Relaxed point defects in Zn2TaVLa4O12 (P-1)

Each is one defect in a periodic cell, named by the atoms that it adds and removes. Nearby atoms may have rearranged, and its site needn't be the most stable one. Unless it was free, the lattice is the bulk crystal's, which may come from another functional.

One Zn vacancy (La16O48Ta4V4Zn7, net moment 6 μB), relaxed in r2SCAN+U:
79
Lattice="-11.1758 0.0282 0.0036 -5.5709 -5.673 -7.9603 -16.7518 -5.6813 7.9939" pbc="T T T"
O -14.452 -5.761 -6.108
O -8.886 -5.82 -6.042
La -11.28 -5.367 -5.839
La -16.756 -5.339 -5.816
O -17.834 -6.894 -4.319
O -12.143 -6.932 -4.332
O -7.27 -3.979 -4.313
O -12.658 -3.8 -4.293
Zn -8.366 -5.675 -3.972
O -15.25 -7.521 -3.647
O -20.638 -7.343 -3.627
O -15.765 -4.39 -3.608
O -10.074 -4.428 -3.621
La -14.051 -3.169 -2.185
La -19.577 -8.721 -2.051
La -16.628 -5.954 -2.101
La -11.152 -5.982 -2.124
La -8.413 -3.063 -2.081
La -25.127 -8.726 -2.038
O -22.797 -8.377 -1.987
O -17.225 -8.388 -2.033
O -6.097 -2.657 -1.989
O -11.675 -2.649 -2.046
O -19.022 -5.502 -1.898
O -13.456 -5.561 -1.832
O -21.098 -10.202 -0.375
O -20.632 -7.261 -0.371
O -15.049 -7.303 -0.358
O -15.54 -4.553 -0.357
O -9.964 -4.56 -0.376
O -9.499 -1.575 -0.443
O -3.851 -1.631 -0.427
O -26.702 -10.221 -0.315
Zn -22.33 -8.502 0.027
Zn -16.742 -8.516 0.025
Ta -13.945 -5.673 0.031
Ta -19.54 -5.633 0.006
Zn -11.169 -2.824 0.01
Zn -5.581 -2.839 0.008
Ta -2.798 -0.016 0.014
O -29.611 -9.7 0.412
O -24.028 -9.742 0.425
O -23.562 -6.802 0.429
O -17.958 -6.782 0.369
O -18.486 -4.018 0.448
O -12.373 -1.089 0.396
O -6.798 -1.096 0.377
O -12.838 -4.074 0.463
O -20.016 -5.832 1.931
O -21.863 -8.626 2.041
O -14.45 -5.796 1.97
O -16.24 -2.992 2.009
O -27.435 -8.616 2.087
La -25.083 -8.282 2.105
La -19.533 -8.278 2.093
La -22.374 -5.396 2.1
La -16.826 -5.362 2.092
O -10.662 -3 2.067
La -13.924 -2.586 2.102
La -8.286 -2.48 2.205
O -23.498 -6.852 3.665
O -17.832 -6.853 3.673
O -18.39 -3.978 3.688
O -12.703 -3.941 3.681
V -27.94 -8.474 4.022
V -22.365 -8.502 4.021
Zn -19.544 -5.665 4.007
Zn -13.957 -5.679 4.005
V -11.149 -2.856 3.993
V -16.724 -2.828 3.993
O -26.386 -7.389 4.333
O -20.698 -7.352 4.327
O -21.257 -4.477 4.341
O -15.591 -4.478 4.35
La -22.263 -5.969 5.923
La -16.715 -5.934 5.914
O -24.639 -5.534 6.044
O -19.073 -5.499 6.083
Ta -25.144 -5.657 7.983
